Relaxed structures from a DFT study of these cases:
- Hf on Ga's site with added H near the interface of amorphous HfO2 on amorphous InGaZnO4
- Hf on Ga's site near the interface of amorphous HfO2 on amorphous InGaZnO4

They can include metastable forms and reference structures, such as a clean host or a free molecule. Learned potentials proposed many of the starting structures, and made any amorphous part.

A periodic cell (Ga19Hf41In20O160Zn20, charge +1), relaxed in r2SCAN:
260
Lattice="11 0 0 0 11 0 0 0 26.3517" pbc="T T T"
O 7.865 1.054 0.065
O 6.045 8.407 0.126
In 1.724 9.327 0.229
O 4.383 5.706 0.44
O 5.184 0.096 0.472
Ga 0.876 4.355 0.71
O 3.432 8.274 0.676
In 9.524 2.177 0.871
O 10.386 5.614 0.876
Zn 5.242 2.035 0.994
O 0.207 7.975 1.136
O 7.628 9.791 1.549
Zn 6.963 7.499 1.604
O 7.175 5.434 1.699
In 4.85 9.575 1.826
In 1.892 1.061 1.889
In 9.696 9.564 1.859
O 0.752 10.305 1.861
O 0.769 2.861 1.978
O 1.838 5.377 2.005
Zn 7.266 0.61 2.081
O 3.664 2.179 2.198
Ga 9.001 5.528 2.204
In 3.638 6.609 2.185
O 8.767 7.46 2.325
O 6.611 2.433 2.373
Ga 0.658 6.794 2.495
O 9.233 3.687 2.609
O 9.25 0.902 2.658
O 5.342 7.753 2.807
O 3.217 10.475 2.831
Zn 2.953 3.797 2.9
Zn 6.19 4.222 2.919
O 2.004 7.832 3.165
O 5.852 10.871 3.425
O 4.51 4.903 3.499
O 10.452 5.948 3.645
Ga 1.644 9.638 3.561
Zn 4.251 0.976 3.704
Zn 8.174 2.479 3.823
In 0.104 3.868 3.76
O 10.305 9.308 3.933
O 1.231 0.651 4.085
In 9.092 7.615 4.521
In 10.2 0.394 4.576
O 1.986 3.982 4.603
O 7.62 6 4.6
In 5.772 7.148 4.764
Ga 6.832 10.377 4.87
O 6.816 3.283 5.03
O 3.682 6.795 5.048
O 7.254 8.643 5.027
O 8.186 0.656 5.25
O 10.175 2.673 5.165
O 3.782 1.773 5.406
O 2.08 9.476 5.427
In 3.634 4.76 5.58
Zn 5.506 2.161 6.033
Ga 7.259 4.804 5.957
In 2.034 0.665 6.058
Ga 2.99 8.052 6.135
O 5.991 0.11 6.37
O 5.597 5.517 6.43
O 9.915 7.56 6.466
O 10.973 10.782 6.499
Zn 0.369 8.848 6.741
O 4.729 8.522 6.767
Ga 10.663 3.118 6.886
Ga 7.811 1.004 7.082
O 0.113 4.821 7.411
O 8.384 4.918 7.416
O 1.805 7.51 7.415
O 1.052 1.997 7.535
Ga 4.836 10.21 7.479
O 3.205 4.37 7.646
Ga 9.79 6.142 7.58
O 9.269 2.189 7.745
O 6.565 2.304 7.682
Zn 5.513 7.008 7.735
O 3.099 10.781 7.728
Zn 1.746 5.71 8.129
O 8.481 10.657 8.153
In 10.47 0.48 8.432
O 7.141 7.339 8.696
Zn 2.24 2.789 8.791
O 0.591 9.614 8.883
In 7.937 3.454 8.983
Ga 4.502 4.457 9.1
O 5.665 10.525 9.093
Ga 2.377 9.935 9.23
O 4.513 6.322 9.259
O 10.241 6.778 9.325
In 7.55 9.235 9.279
Zn 5.698 1.488 9.363
O 4.108 2.645 9.455
O 3.665 8.756 9.846
O 6.241 4.448 9.887
O 2.187 5.52 10.061
Ga 10.881 8.415 10.123
O 7.404 1.822 10.274
O 10.363 0.908 10.435
O 9.281 3.941 10.485
In 6.354 6.566 10.546
Ga 3.121 7.078 10.512
O 2.716 0.062 10.653
O 1.542 2.729 10.668
Ga 9.703 5.702 10.745
O 9.24 9.125 10.668
O 1.4 7.99 11.092
O 6.416 8.844 11.072
Hf 4.767 10.066 11.097
In 8.603 0.494 11.38
In 3.411 1.981 11.489
Ga 1.668 4.398 11.514
Zn 0.906 0.556 11.609
O 5.263 1.014 11.561
O 8.216 6.404 11.562
Zn 6.525 2.789 11.864
O 0.03 5.233 11.914
O 4.567 6.778 11.866
O 3.495 4.038 11.954
In 9.816 3.193 12.419
In 8.589 8.379 12.626
O 0.307 9.957 12.586
Ga 4.496 5.218 12.842
O 8.017 2.03 12.909
O 4.222 9.486 12.87
O 6.146 4.348 13.033
Ga 1.058 8.324 12.983
O 10.851 1.569 13.141
O 8.114 10.421 13.064
O 2.655 1.051 13.253
O 10.4 7.462 13.36
O 1.266 3.903 13.498
O 2.021 6.713 13.461
Zn 5.452 8.167 13.488
Zn 7.719 5.63 13.578
O 7.139 7.466 13.741
O 9.415 4.566 13.939
Zn 10.359 10.748 13.997
Hf 0.259 5.68 14.096
Zn 3.186 10.371 14.221
Hf 1.476 2.155 14.445
Hf 7.488 0.905 14.667
O 4.28 5.514 14.659
O 1.85 8.862 14.758
O 5.706 2.223 15.07
Hf 2.983 7.114 15.281
O 4.704 8.188 15.318
Hf 5.642 4.198 15.395
O 9.057 10.873 15.428
O 0.736 0.329 15.526
O 7.344 5.106 15.544
O 8.493 2.328 15.728
O 6.134 10.798 15.741
O 2.942 2.641 15.814
O 1.667 5.601 15.825
O 0.138 2.829 15.879
O 10.217 5.993 15.866
O 3.396 10.725 16.098
Hf 9.175 4.268 16.159
Hf 4.558 1.262 16.533
Hf 10.079 1.191 16.606
Hf 1.275 9.71 16.744
Hf 5.813 9.03 16.787
O 7.494 8.043 16.926
O 2.369 7.832 17.136
O 10.777 8.239 17.128
O 5.396 4.284 17.33
Hf 1.783 3.365 17.447
Hf 0.577 6.386 17.43
O 10.871 4.32 17.642
O 10.483 10.593 17.832
O 8.287 4.657 17.914
O 5.057 7.396 17.915
O 5.862 1.467 18.047
Hf 9.024 8.756 18.143
Hf 6.721 6.119 18.184
O 9.326 1.987 18.308
O 3.474 2.29 18.255
O 2.243 10.236 18.358
O 1.028 1.927 18.541
O 2.099 5.145 18.545
O 5.098 9.913 18.54
O 7.952 10.404 18.573
Hf 3.528 8.493 19.027
Hf 5.211 3.214 19.159
O 8.092 7.201 19.213
Hf 9.802 3.8 19.296
O 10.573 6.124 19.305
Hf 9.644 0.427 19.649
Hf 2.545 0.839 19.665
O 5.817 5.296 19.714
O 1.655 7.772 19.701
Hf 6.299 0.242 19.761
O 9.969 8.919 19.978
O 6.835 2.511 20.171
O 4.547 1.271 20.366
Hf 1.372 5.765 20.368
O 8.602 4.797 20.52
O 0.496 0.18 20.598
O 2.982 9.932 20.62
O 0.416 4.021 20.689
O 4.254 7.599 20.67
O 9.669 2.218 20.765
O 4.15 3.827 20.788
O 8.095 0.172 20.938
Hf 9.251 6.704 20.913
Hf 0.781 9.128 21.044
O 2.253 1.997 21.358
O 5.974 9.921 21.456
Hf 4.663 5.716 21.598
Hf 7.534 3.545 21.743
O 0.153 7.016 21.75
Hf 0.366 2.239 21.867
O 7.899 7.83 21.871
O 2.537 5.921 21.983
Hf 4.112 2.33 22.313
O 6.504 5.203 22.29
Hf 4.168 9.224 22.259
Hf 7.884 9.779 22.408
O 2.069 8.684 22.605
O 10.067 9.555 22.571
O 4.015 0.227 22.84
O 6.149 2.421 22.874
O 8.95 5.632 22.854
O 5.079 7.386 23.1
O 4.143 4.288 23.208
O 8.7 2.897 23.271
O 0.6 0.818 23.448
Hf 1.528 6.953 23.447
O 0.398 3.404 23.509
Hf 7.246 6.72 23.563
O 8.507 0.115 24.022
O 7.245 8.758 24.132
O 3.251 2.124 24.292
Hf 9.681 4.427 24.35
Hf 10.392 10.422 24.373
O 3.952 9.27 24.515
O 6.113 0.303 24.566
Hf 7.296 1.995 24.58
O 0.092 6.024 24.598
O 2.951 6.339 24.706
Hf 4.117 0.246 24.866
O 5.891 5.838 24.891
O 0.605 8.634 24.89
Hf 1.193 2.073 24.993
Hf 3.998 4.348 25.172
O 8.492 6.347 25.26
Hf 4.579 7.421 25.312
O 8.236 3.602 25.63
O 5.566 3.063 25.723
Hf 7.263 10.027 25.799
O 10.787 0.817 25.921
O 10.746 3.356 25.918
Hf 10.157 7.28 25.865
O 9.296 9.256 25.919
O 2.259 3.696 26.008
O 2.375 0.393 26.115
Zn 6.841 4.824 26.251

A periodic cell (Ga19Hf41In20O160Zn20, charge +1), relaxed in r2SCAN:
260
Lattice="11 0 0 0 11 0 0 0 26.3517" pbc="T T T"
O 7.89 1.033 0.038
O 6.067 8.398 0.074
In 1.727 9.327 0.214
O 4.381 5.714 0.432
O 5.189 0.092 0.466
Ga 0.879 4.347 0.712
O 3.44 8.277 0.666
In 9.535 2.165 0.877
O 10.39 5.61 0.884
Zn 5.233 2.031 0.984
O 0.215 7.978 1.109
O 7.632 9.773 1.52
Zn 6.993 7.509 1.566
O 7.192 5.434 1.67
In 4.847 9.572 1.813
In 9.703 9.574 1.843
O 0.753 10.305 1.84
In 1.894 1.05 1.902
Zn 7.263 0.593 2.042
O 0.769 2.853 1.983
O 1.85 5.375 1.984
O 3.67 2.162 2.196
Ga 9.002 5.519 2.227
In 3.64 6.613 2.193
O 6.63 2.427 2.339
O 8.795 7.464 2.297
Ga 0.654 6.779 2.459
O 9.255 0.867 2.632
O 9.235 3.671 2.636
O 5.374 7.751 2.762
O 3.212 10.449 2.831
Zn 2.951 3.786 2.879
Zn 6.187 4.219 2.854
O 1.988 7.828 3.134
O 5.858 10.863 3.398
O 4.519 4.895 3.453
O 10.469 5.942 3.638
Ga 1.622 9.62 3.563
Zn 4.244 0.944 3.702
Zn 8.137 2.454 3.81
In 0.112 3.858 3.782
O 10.338 9.306 3.917
O 1.234 0.626 4.082
O 7.685 5.987 4.513
In 9.133 7.614 4.501
In 10.198 0.396 4.57
O 2.007 4.003 4.579
In 5.814 7.172 4.719
Ga 6.844 10.382 4.842
O 6.792 3.264 5.028
O 3.703 6.84 4.955
O 7.295 8.653 4.999
O 8.175 0.685 5.215
O 10.23 2.633 5.19
O 3.754 1.728 5.388
O 2.065 9.441 5.437
In 3.669 4.812 5.524
Ga 7.286 4.809 5.873
Zn 5.438 2.183 6.048
In 2.026 0.642 6.066
Ga 3.015 8.026 6.126
O 5.994 0.098 6.343
O 5.659 5.6 6.301
O 9.922 7.537 6.464
O 10.963 10.76 6.478
Zn 0.399 8.812 6.717
O 4.754 8.498 6.75
Ga 10.662 3.058 6.928
Ga 7.745 1.01 7.056
O 0.092 4.775 7.396
O 8.355 4.905 7.379
O 1.833 7.441 7.397
O 3.298 4.455 7.542
Ga 4.881 10.175 7.475
O 1.018 1.923 7.622
Ga 9.784 6.104 7.559
O 9.206 2.179 7.744
O 6.473 2.275 7.694
Zn 5.561 6.963 7.695
O 3.145 10.762 7.703
Zn 1.765 5.597 8.03
O 8.444 10.624 8.061
In 10.398 0.406 8.411
O 7.189 7.26 8.68
O 0.584 9.55 8.814
In 7.837 3.477 8.914
O 5.718 10.443 9.091
Zn 2.068 2.237 9.166
Ga 4.219 4.518 9.207
O 4.508 6.416 9.211
In 7.63 9.163 9.204
Ga 2.343 10.005 9.203
O 10.252 6.683 9.307
Zn 5.536 1.464 9.415
O 3.958 2.674 9.568
O 6.11 4.453 9.978
O 2.373 5.356 10.042
Ga 10.911 8.327 10.045
O 3.578 8.867 9.962
O 7.221 1.949 10.256
O 2.292 0.408 10.357
O 10.168 0.92 10.389
In 6.336 6.545 10.541
Ga 3.112 7.075 10.466
O 9.076 3.959 10.563
O 9.299 9.05 10.579
Ga 9.649 5.691 10.762
O 1.401 2.73 10.952
O 1.389 7.875 11.053
O 6.572 8.741 11.052
Hf 4.932 9.852 11.137
In 8.398 0.676 11.359
O 5.113 0.798 11.419
Zn 0.713 0.61 11.564
In 3.406 1.941 11.633
Ga 1.692 4.421 11.609
O 8.194 6.426 11.599
Zn 6.733 3.311 11.695
O 4.515 6.801 11.788
O 0.022 5.236 11.895
O 3.471 4.008 12.162
In 9.867 3.243 12.461
In 8.598 8.452 12.52
O 0.289 9.935 12.546
O 7.932 2.182 12.871
Ga 4.454 5.337 12.876
Ga 1.054 8.303 12.95
O 7.885 10.488 12.936
O 4.327 9.482 12.965
O 6.158 4.559 13.087
O 10.768 1.537 13.164
O 2.626 1.023 13.335
O 2.036 6.711 13.446
O 10.391 7.482 13.36
O 1.141 3.897 13.591
Zn 7.756 5.774 13.683
O 7.271 7.624 13.829
Zn 5.645 8.44 13.864
O 9.396 4.613 13.969
Zn 10.325 10.701 13.965
Hf 0.245 5.727 14.135
Zn 3.206 10.362 14.255
Hf 1.394 2.122 14.489
Hf 7.351 0.956 14.573
O 4.299 5.606 14.707
O 1.852 8.875 14.74
O 5.593 2.259 15.038
Hf 3.013 7.189 15.3
O 8.916 10.869 15.285
Hf 5.644 4.24 15.383
O 0.607 0.305 15.513
O 4.722 8.284 15.531
O 7.345 5.144 15.615
O 8.361 2.335 15.697
O 6.031 10.818 15.704
O 1.663 5.693 15.813
O 2.833 2.642 15.858
O 0.013 2.78 15.914
O 10.205 5.981 15.911
O 3.226 10.805 16.13
Hf 9.178 4.247 16.172
Hf 9.905 1.145 16.529
Hf 4.5 1.264 16.535
Hf 1.26 9.729 16.735
O 7.53 7.824 16.909
Hf 5.993 9.118 17.01
O 10.786 8.23 17.11
O 2.389 7.858 17.162
O 5.373 4.312 17.32
Hf 0.596 6.393 17.443
Hf 1.744 3.32 17.517
O 10.879 4.313 17.668
O 10.33 10.569 17.76
O 8.3 4.591 17.943
O 5.861 1.508 18.016
Hf 6.764 6.1 18.139
O 5.158 7.498 18.05
Hf 9.003 8.668 18.12
O 9.282 1.921 18.295
O 3.454 2.271 18.276
O 7.55 10.091 18.282
O 2.102 10.234 18.413
O 4.908 10.046 18.541
O 2.108 5.123 18.554
O 0.982 1.927 18.671
Hf 3.52 8.507 19.034
Hf 5.217 3.238 19.155
O 8.129 7.15 19.245
Hf 9.799 3.711 19.288
O 10.583 6.158 19.314
Hf 9.83 0.381 19.644
Hf 6.285 0.265 19.701
Hf 2.577 0.817 19.701
O 5.833 5.282 19.703
O 1.664 7.753 19.709
O 9.994 9.08 19.901
O 6.835 2.504 20.174
O 4.565 1.279 20.379
Hf 1.374 5.753 20.37
O 8.634 4.726 20.53
O 2.995 9.92 20.632
O 8.142 0.053 20.693
O 0.584 0.178 20.664
O 0.392 4.031 20.708
O 4.254 7.607 20.689
O 9.728 2.143 20.76
O 4.155 3.834 20.786
Hf 9.256 6.615 20.938
Hf 0.807 9.108 21.047
O 2.281 2.018 21.367
O 5.998 9.952 21.443
Hf 4.665 5.724 21.58
O 0.147 7.031 21.748
Hf 7.499 3.557 21.752
O 7.936 7.822 21.847
Hf 0.397 2.248 21.881
O 2.535 5.917 21.983
Hf 4.122 2.338 22.32
O 6.506 5.229 22.279
Hf 4.192 9.225 22.266
Hf 7.916 9.777 22.327
O 10.096 9.571 22.528
O 2.09 8.675 22.607
O 4.024 0.228 22.839
O 6.153 2.416 22.881
O 8.945 5.625 22.859
O 5.101 7.4 23.106
O 8.705 2.905 23.244
O 4.156 4.292 23.205
O 0.624 0.821 23.452
O 0.408 3.407 23.524
Hf 1.53 6.952 23.451
Hf 7.244 6.742 23.565
O 8.518 0.139 23.942
O 7.285 8.784 24.073
O 3.265 2.128 24.295
Hf 9.693 4.412 24.348
Hf 10.392 10.427 24.347
O 3.955 9.27 24.515
O 6.121 0.302 24.563
Hf 7.318 1.981 24.568
O 0.086 6.02 24.594
O 2.949 6.331 24.698
Hf 4.125 0.246 24.865
O 5.893 5.834 24.88
O 0.605 8.631 24.869
Hf 1.206 2.062 25.008
Hf 4.006 4.344 25.171
O 8.482 6.356 25.259
Hf 4.574 7.412 25.314
O 8.249 3.588 25.618
O 5.576 3.065 25.723
Hf 7.27 10.014 25.766
O 10.787 0.804 25.906
O 10.749 3.345 25.925
Hf 10.153 7.281 25.858
O 9.299 9.263 25.882
O 2.265 3.689 26.011
O 2.381 0.397 26.111
Zn 6.861 4.822 26.226

A periodic cell (Ga19Hf41In20O160Zn20, charge +1), relaxed in HSE06:
260
Lattice="11 0 0 0 11 0 0 0 26.3517" pbc="T T T"
O 7.87 1.071 0.068
O 6.047 8.426 0.129
In 1.718 9.338 0.24
O 4.371 5.73 0.431
O 5.184 0.103 0.483
Ga 0.877 4.355 0.715
O 3.427 8.296 0.669
In 9.526 2.168 0.873
O 10.4 5.628 0.869
Zn 5.24 2.04 1.005
O 0.193 7.988 1.14
O 7.665 9.802 1.532
Zn 6.958 7.487 1.595
O 7.182 5.428 1.693
In 4.85 9.578 1.817
In 1.893 1.06 1.898
In 9.703 9.54 1.868
O 0.751 10.308 1.87
O 0.802 2.874 1.995
O 1.843 5.393 1.992
Zn 7.273 0.608 2.087
O 3.656 2.174 2.208
Ga 9.01 5.528 2.188
In 3.631 6.623 2.167
O 8.759 7.45 2.332
O 6.601 2.432 2.392
Ga 0.655 6.794 2.485
O 9.252 3.696 2.594
O 9.244 0.936 2.678
O 5.333 7.755 2.791
O 3.222 10.472 2.818
Zn 2.95 3.802 2.898
Zn 6.191 4.229 2.927
O 2 7.836 3.147
O 5.865 10.851 3.427
O 4.504 4.921 3.496
O 10.458 5.944 3.633
Ga 1.665 9.641 3.554
Zn 4.26 0.964 3.699
Zn 8.188 2.491 3.817
In 0.107 3.873 3.764
O 10.258 9.309 3.933
O 1.225 0.633 4.09
In 9.076 7.606 4.519
In 10.197 0.382 4.576
O 1.989 4.007 4.599
O 7.61 5.996 4.602
In 5.776 7.141 4.736
Ga 6.836 10.368 4.881
O 6.828 3.282 5.042
O 3.7 6.832 5.045
O 7.238 8.629 5.022
O 10.19 2.677 5.162
O 8.197 0.63 5.27
O 3.792 1.72 5.416
O 2.076 9.476 5.416
In 3.617 4.814 5.562
Zn 5.517 2.149 6.032
Ga 7.251 4.807 5.966
In 2.031 0.653 6.056
Ga 3 8.074 6.14
O 6.003 0.101 6.381
O 5.593 5.534 6.417
O 9.912 7.532 6.45
O 10.969 10.773 6.5
Zn 0.361 8.832 6.725
O 4.718 8.543 6.786
Ga 10.667 3.1 6.888
Ga 7.815 0.994 7.091
O 0.111 4.803 7.412
O 8.38 4.91 7.419
O 1.802 7.5 7.386
O 1.059 1.985 7.526
Ga 4.833 10.227 7.488
O 3.217 4.385 7.614
Ga 9.793 6.122 7.574
O 6.577 2.292 7.691
Zn 5.51 7.025 7.729
O 3.088 10.77 7.725
O 9.277 2.179 7.755
Zn 1.744 5.71 8.124
O 8.473 10.656 8.176
In 10.464 0.459 8.427
O 7.118 7.375 8.71
Zn 2.243 2.792 8.779
O 0.59 9.599 8.882
In 7.944 3.443 8.994
Ga 4.519 4.474 9.05
O 5.649 10.545 9.104
O 4.499 6.33 9.249
Ga 2.369 9.938 9.231
O 10.226 6.756 9.323
In 7.545 9.249 9.308
Zn 5.697 1.511 9.376
O 4.108 2.682 9.456
O 6.253 4.484 9.813
O 3.648 8.765 9.865
O 2.176 5.533 10.059
Ga 10.877 8.393 10.111
O 7.402 1.831 10.304
O 10.368 0.869 10.425
O 9.263 3.931 10.518
In 6.343 6.57 10.528
Ga 3.12 7.078 10.512
O 2.716 0.077 10.639
O 1.537 2.747 10.653
O 9.243 9.094 10.666
Ga 9.68 5.696 10.751
O 1.389 7.987 11.092
O 6.404 8.873 11.077
Hf 4.752 10.085 11.094
In 8.623 0.531 11.4
In 3.386 2.002 11.477
Ga 1.648 4.409 11.499
Zn 0.903 0.546 11.622
O 5.233 1.045 11.564
O 8.19 6.402 11.551
Zn 6.502 2.753 11.914
O 0.018 5.244 11.912
O 4.568 6.765 11.851
O 3.448 4.038 12.001
In 9.809 3.216 12.455
In 8.592 8.383 12.612
O 0.316 9.958 12.607
Ga 4.478 5.22 12.845
O 8.014 2.031 12.938
O 4.232 9.507 12.873
O 6.121 4.346 13.04
Ga 1.044 8.32 12.978
O 10.824 1.576 13.14
O 8.163 10.431 13.06
O 2.621 1.064 13.231
O 10.388 7.468 13.357
O 1.21 3.901 13.507
O 2.009 6.721 13.467
Zn 5.461 8.192 13.5
Zn 7.695 5.646 13.582
O 7.15 7.49 13.732
O 9.4 4.586 13.947
Zn 10.337 10.75 13.999
Hf 0.251 5.691 14.097
Zn 3.162 10.383 14.207
Hf 1.457 2.156 14.448
Hf 7.487 0.915 14.693
O 4.276 5.528 14.66
O 1.844 8.864 14.764
O 5.7 2.232 15.096
Hf 2.976 7.13 15.284
O 4.706 8.191 15.328
Hf 5.628 4.208 15.406
O 9.041 10.881 15.448
O 0.719 0.332 15.525
O 7.332 5.104 15.543
O 8.495 2.337 15.742
O 6.123 10.804 15.75
O 2.927 2.642 15.814
O 1.66 5.623 15.821
O 0.14 2.825 15.898
O 10.215 5.994 15.871
O 3.375 10.744 16.087
Hf 9.162 4.282 16.163
Hf 4.548 1.262 16.545
Hf 10.075 1.192 16.617
Hf 1.283 9.717 16.746
Hf 5.817 9.029 16.797
O 7.495 8.043 16.947
O 2.371 7.842 17.141
O 10.781 8.243 17.136
O 5.396 4.301 17.341
Hf 0.573 6.387 17.428
Hf 1.774 3.363 17.451
O 10.864 4.325 17.646
O 10.488 10.596 17.832
O 8.284 4.667 17.918
O 5.066 7.408 17.929
O 5.857 1.475 18.057
Hf 6.724 6.127 18.208
Hf 9.031 8.761 18.151
O 9.331 1.979 18.32
O 3.474 2.296 18.251
O 2.252 10.241 18.362
O 2.083 5.151 18.541
O 5.097 9.923 18.534
O 1.035 1.936 18.557
O 7.956 10.405 18.581
Hf 3.529 8.504 19.037
Hf 5.21 3.216 19.166
O 8.104 7.21 19.229
Hf 9.806 3.786 19.301
O 10.574 6.137 19.313
Hf 9.655 0.411 19.661
Hf 2.546 0.842 19.673
O 5.818 5.299 19.727
O 1.661 7.777 19.708
Hf 6.304 0.251 19.764
O 9.977 8.972 19.977
O 6.828 2.517 20.185
O 4.545 1.278 20.367
Hf 1.365 5.773 20.365
O 8.607 4.786 20.521
O 0.516 0.186 20.608
O 2.986 9.935 20.624
O 0.409 4.029 20.694
O 4.252 7.606 20.68
O 9.692 2.205 20.763
O 4.16 3.83 20.798
O 8.095 0.176 20.941
Hf 9.25 6.688 20.922
Hf 0.789 9.133 21.047
O 2.26 2.007 21.364
O 5.981 9.925 21.456
Hf 4.657 5.721 21.609
O 0.154 7.028 21.746
Hf 7.519 3.563 21.754
Hf 0.374 2.242 21.871
O 7.92 7.834 21.884
O 2.53 5.923 21.979
Hf 4.114 2.334 22.319
O 6.499 5.222 22.297
Hf 4.177 9.231 22.261
Hf 7.892 9.784 22.409
O 2.073 8.688 22.606
O 10.069 9.568 22.579
O 4.026 0.234 22.847
O 6.148 2.437 22.888
O 8.942 5.625 22.851
O 5.082 7.395 23.103
O 4.138 4.292 23.212
O 8.693 2.907 23.267
Hf 1.535 6.959 23.441
O 0.598 0.829 23.456
O 0.389 3.401 23.52
Hf 7.247 6.732 23.567
O 8.503 0.118 24.029
O 7.243 8.77 24.129
O 3.248 2.123 24.297
Hf 9.683 4.431 24.349
Hf 10.393 10.429 24.379
O 3.962 9.279 24.508
O 6.113 0.32 24.583
Hf 7.298 2.004 24.581
O 0.095 6.033 24.585
O 2.959 6.352 24.698
Hf 4.119 0.25 24.872
O 5.894 5.859 24.899
O 0.616 8.647 24.902
Hf 1.192 2.079 24.998
Hf 3.99 4.369 25.172
O 8.508 6.358 25.248
Hf 4.581 7.438 25.312
O 8.235 3.611 25.615
O 5.555 3.09 25.741
Hf 7.276 10.038 25.796
O 10.79 0.822 25.925
O 10.739 3.354 25.935
Hf 10.166 7.289 25.854
O 9.303 9.255 25.901
O 2.251 3.709 25.999
O 2.373 0.391 26.124
Zn 6.832 4.813 26.247
